Relaxed structures from a DFT study of CH3CH2C adsorbed on Si-terminated hexagonal MoSi2(10-11)

They can include metastable forms and reference structures, such as a clean host or a free molecule. Learned potentials proposed many of the starting structures, and made any amorphous part.

A slab (C3H5Mo18Si42), relaxed in rev-vdW-DF2 with the first 27 atoms held:
68
Lattice="10.3614 0 0 -1.1248 10.3002 0 0 0 25" pbc="T T F"
Si 4.466 0.665 6
Si 9.451 2.389 6.018
Si 7.545 4.098 6
Si 2.169 5.822 6.018
Si 0.262 7.532 6
Si 5.248 9.255 6.018
Si 1.502 1.751 6.596
Si 4.58 5.184 6.596
Si 7.659 8.617 6.596
Si 7.383 1.099 7.139
Mo 5.476 2.832 7.148
Si 0.1 4.532 7.139
Mo 8.555 6.265 7.148
Si 3.179 7.965 7.139
Mo 1.273 9.699 7.148
Mo 9.818 0.487 7.717
Mo 2.536 3.92 7.717
Mo 5.614 7.354 7.717
Si 3.408 1.566 8.296
Mo 8.417 3.292 8.287
Si 6.487 4.999 8.296
Mo 1.134 6.726 8.287
Si -0.796 8.433 8.296
Mo 4.213 10.159 8.287
Si 0.491 2.657 8.839
Si 3.57 6.09 8.839
Si 6.649 9.524 8.839
Si 7.53 7.236 9.349
Si 1.388 0.374 9.375
Si 6.367 2.093 9.431
Si 4.472 3.806 9.366
Si 9.438 5.537 9.431
Si 2.163 8.981 9.423
Si 8.781 1.463 10.092
Si 1.485 4.916 10.069
Si 4.573 8.353 10.083
Mo 2.333 2.563 10.483
Mo 5.435 5.991 10.475
Mo 8.513 9.388 10.508
Si 4.287 0.847 10.592
Si 7.345 4.267 10.574
Si 0.077 7.663 10.572
Mo 2.516 7.082 11.143
Mo 6.728 0.195 11.204
Mo 9.772 3.635 11.165
Mo 5.25 3.062 11.604
Mo 8.299 6.467 11.623
Mo 1.071 9.931 11.595
Si 0.305 1.287 11.867
Si 3.378 4.721 11.855
Si 6.452 8.131 11.85
Si 7.668 2.448 12.227
Si 3.464 9.273 12.225
Si 0.384 5.89 12.366
Si 3.218 1.748 12.822
Si 1.478 3.48 12.844
Si 6.258 5.17 12.839
Si 4.535 6.87 12.821
Si 7.692 10.253 12.849
Si -0.814 8.683 12.896
C 9.508 6.842 13.434
H 8.496 4.483 14.657
C 9.146 6.555 14.886
H 8.14 6.968 15.087
H -0.169 4.661 15.162
C 9.18 5.08 15.28
H -0.518 7.107 15.544
H 8.885 4.958 16.332

A slab (C3H5Mo18Si42), relaxed in rev-vdW-DF2 with the first 27 atoms held:
68
Lattice="10.3614 0 0 -1.1248 10.3002 0 0 0 25" pbc="T T F"
Si 4.466 0.665 6
Si 9.451 2.389 6.018
Si 7.545 4.098 6
Si 2.169 5.822 6.018
Si 0.262 7.532 6
Si 5.248 9.255 6.018
Si 1.502 1.751 6.596
Si 4.58 5.184 6.596
Si 7.659 8.617 6.596
Si 7.383 1.099 7.139
Mo 5.476 2.832 7.148
Si 0.1 4.532 7.139
Mo 8.555 6.265 7.148
Si 3.179 7.965 7.139
Mo 1.273 9.699 7.148
Mo 9.818 0.487 7.717
Mo 2.536 3.92 7.717
Mo 5.614 7.354 7.717
Si 3.408 1.566 8.296
Mo 8.417 3.292 8.287
Si 6.487 4.999 8.296
Mo 1.134 6.726 8.287
Si -0.796 8.433 8.296
Mo 4.213 10.159 8.287
Si 0.491 2.657 8.839
Si 3.57 6.09 8.839
Si 6.649 9.524 8.839
Si 1.396 0.363 9.374
Si 6.358 2.113 9.44
Si 4.47 3.806 9.38
Si 9.442 5.54 9.433
Si 7.558 7.235 9.367
Si 2.155 8.971 9.426
Si 8.756 1.483 10.079
Si 1.478 4.9 10.063
Si 4.562 8.34 10.056
Mo 2.348 2.545 10.476
Mo 5.42 6.004 10.478
Mo 8.505 9.432 10.489
Si 4.29 0.819 10.628
Si 7.346 4.281 10.607
Si 0.071 7.714 10.595
Mo 6.736 0.175 11.133
Mo 9.775 3.635 11.16
Mo 2.506 7.024 11.159
Mo 5.256 3.071 11.639
Mo 8.323 6.498 11.629
Mo 1.078 9.923 11.614
Si 0.38 1.326 11.78
Si 3.342 4.667 11.807
Si 6.484 8.156 11.814
Si 7.654 2.414 12.248
Si 0.376 5.839 12.224
Si 3.43 9.174 12.234
Si 8.94 0.141 12.819
Si 3.204 1.741 12.838
Si 6.264 5.24 12.848
Si 4.458 6.863 12.814
Si 9.404 8.583 12.84
Si 1.471 3.461 12.852
C 5.113 8.788 13.102
C 5.387 9.147 14.569
H 5.706 10.2 14.644
H 6.233 8.543 14.939
H 3.321 9.564 15.145
H 3.834 7.888 15.462
C 4.168 8.938 15.471
H 4.406 9.207 16.511

A slab (C3H5Mo18Si42), relaxed in rev-vdW-DF2 with the first 27 atoms held:
68
Lattice="10.3614 0 0 -1.1248 10.3002 0 0 0 25" pbc="T T F"
Si 4.466 0.665 6
Si 9.451 2.389 6.018
Si 7.545 4.098 6
Si 2.169 5.822 6.018
Si 0.262 7.532 6
Si 5.248 9.255 6.018
Si 1.502 1.751 6.596
Si 4.58 5.184 6.596
Si 7.659 8.617 6.596
Si 7.383 1.099 7.139
Mo 5.476 2.832 7.148
Si 0.1 4.532 7.139
Mo 8.555 6.265 7.148
Si 3.179 7.965 7.139
Mo 1.273 9.699 7.148
Mo 9.818 0.487 7.717
Mo 2.536 3.92 7.717
Mo 5.614 7.354 7.717
Si 3.408 1.566 8.296
Mo 8.417 3.292 8.287
Si 6.487 4.999 8.296
Mo 1.134 6.726 8.287
Si -0.796 8.433 8.296
Mo 4.213 10.159 8.287
Si 0.491 2.657 8.839
Si 3.57 6.09 8.839
Si 6.649 9.524 8.839
Si 1.396 0.363 9.376
Si 6.356 2.109 9.44
Si 4.471 3.804 9.378
Si 9.442 5.542 9.432
Si 7.558 7.236 9.366
Si 2.156 8.973 9.428
Si 8.758 1.48 10.078
Si 1.477 4.9 10.06
Si 4.562 8.342 10.059
Mo 2.347 2.546 10.473
Mo 5.42 6.004 10.476
Mo 8.508 9.432 10.486
Si 4.294 0.818 10.636
Si 7.346 4.285 10.601
Si 0.071 7.715 10.595
Mo 6.744 0.168 11.153
Mo 9.773 3.634 11.156
Mo 2.504 7.024 11.157
Mo 5.253 3.073 11.635
Mo 8.324 6.497 11.627
Mo 1.08 9.925 11.616
Si 0.38 1.325 11.787
Si 3.337 4.664 11.802
Si 6.478 8.144 11.809
Si 7.655 2.428 12.236
Si 0.375 5.839 12.223
Si 3.429 9.166 12.255
Si 8.938 0.137 12.815
Si 3.196 1.751 12.834
Si 1.463 3.466 12.85
Si 6.268 5.24 12.847
Si 4.457 6.854 12.807
Si 9.405 8.586 12.838
C 5.117 8.792 13.104
H 6.407 0.965 14.548
C 5.421 9.086 14.582
H 6.509 9.038 14.761
H 4.896 0.15 14.996
C 5.993 0.109 15.102
H 4.993 8.262 15.184
H 6.235 0.236 16.167

A slab (C3H5Mo18Si42), relaxed in rev-vdW-DF2 with the first 27 atoms held:
68
Lattice="10.3614 0 0 -1.1248 10.3002 0 0 0 25" pbc="T T F"
Si 4.466 0.665 6
Si 9.451 2.389 6.018
Si 7.545 4.098 6
Si 2.169 5.822 6.018
Si 0.262 7.532 6
Si 5.248 9.255 6.018
Si 1.502 1.751 6.596
Si 4.58 5.184 6.596
Si 7.659 8.617 6.596
Si 7.383 1.099 7.139
Mo 5.476 2.832 7.148
Si 0.1 4.532 7.139
Mo 8.555 6.265 7.148
Si 3.179 7.965 7.139
Mo 1.273 9.699 7.148
Mo 9.818 0.487 7.717
Mo 2.536 3.92 7.717
Mo 5.614 7.354 7.717
Si 3.408 1.566 8.296
Mo 8.417 3.292 8.287
Si 6.487 4.999 8.296
Mo 1.134 6.726 8.287
Si -0.796 8.433 8.296
Mo 4.213 10.159 8.287
Si 0.491 2.657 8.839
Si 3.57 6.09 8.839
Si 6.649 9.524 8.839
Si 1.373 0.371 9.347
Si 6.367 2.115 9.423
Si 4.466 3.809 9.376
Si 9.445 5.525 9.432
Si 7.55 7.239 9.366
Si 2.155 8.971 9.428
Si 8.778 1.488 10.084
Si 1.497 4.897 10.095
Si 4.563 8.349 10.068
Mo 2.355 2.523 10.509
Mo 5.409 5.998 10.486
Mo 8.514 9.425 10.475
Si 4.279 0.801 10.568
Si 7.365 4.281 10.593
Si 0.061 7.7 10.571
Mo 6.719 0.215 11.141
Mo 9.806 3.629 11.207
Mo 2.487 7.07 11.167
Mo 5.274 3.063 11.595
Mo 8.326 6.497 11.605
Mo 1.016 9.9 11.613
Si 0.296 1.264 11.849
Si 3.381 4.719 11.869
Si 6.452 8.152 11.855
Si 7.665 2.405 12.225
Si 0.385 5.889 12.233
Si 3.467 9.32 12.343
Si 8.74 -0.001 12.82
Si 6.293 5.183 12.824
Si 9.345 8.601 12.842
Si 3.4 1.809 12.913
Si 1.542 3.38 12.853
Si 4.547 6.914 12.853
C 2.233 10.263 13.416
C 1.883 9.871 14.841
H 1.702 8.781 14.867
H 2.05 0.042 15.125
H 3.925 9.752 15.594
H 4.272 1.027 15.864
C 2.972 10.24 15.851
H 2.689 9.928 16.867

A slab (C3H5Mo18Si42), relaxed in rev-vdW-DF2 with the first 27 atoms held:
68
Lattice="10.3614 0 0 -1.1248 10.3002 0 0 0 25" pbc="T T F"
Si 4.466 0.665 6
Si 9.451 2.389 6.018
Si 7.545 4.098 6
Si 2.169 5.822 6.018
Si 0.262 7.532 6
Si 5.248 9.255 6.018
Si 1.502 1.751 6.596
Si 4.58 5.184 6.596
Si 7.659 8.617 6.596
Si 7.383 1.099 7.139
Mo 5.476 2.832 7.148
Si 0.1 4.532 7.139
Mo 8.555 6.265 7.148
Si 3.179 7.965 7.139
Mo 1.273 9.699 7.148
Mo 9.818 0.487 7.717
Mo 2.536 3.92 7.717
Mo 5.614 7.354 7.717
Si 3.408 1.566 8.296
Mo 8.417 3.292 8.287
Si 6.487 4.999 8.296
Mo 1.134 6.726 8.287
Si -0.796 8.433 8.296
Mo 4.213 10.159 8.287
Si 0.491 2.657 8.839
Si 3.57 6.09 8.839
Si 6.649 9.524 8.839
Si 1.393 0.372 9.366
Si 6.358 2.105 9.43
Si 4.451 3.802 9.35
Si 9.446 5.549 9.423
Si 7.546 7.242 9.375
Si 2.163 8.959 9.432
Si 8.767 1.481 10.066
Si 1.495 4.921 10.083
Si 4.576 8.33 10.094
Mo 2.356 2.558 10.474
Mo 5.434 5.954 10.51
Mo 8.488 9.431 10.485
Si 4.266 0.834 10.571
Si 7.358 4.236 10.569
Si 0.082 7.714 10.594
Mo 9.798 3.648 11.14
Mo 6.692 0.203 11.166
Mo 2.525 7.062 11.207
Mo 5.219 3.037 11.622
Mo 8.353 6.497 11.595
Mo 1.044 9.929 11.604
Si 3.372 4.698 11.846
Si 0.294 1.284 11.853
Si 6.464 8.156 11.866
Si 0.383 5.838 12.226
Si 3.464 9.322 12.232
Si 7.669 2.455 12.336
Si 3.182 1.73 12.836
Si 1.454 3.431 12.817
Si 4.625 6.821 12.848
Si 9.371 8.616 12.824
Si 8.752 0.048 12.853
Si 6.479 5.239 12.917
C 6.451 3.393 13.43
H 5.958 1.89 14.869
C 6.163 2.977 14.868
H 4.076 3.603 14.99
H 7.082 3.118 15.468
C 5.014 3.714 15.554
H 5.229 4.79 15.643
H 4.856 3.315 16.567
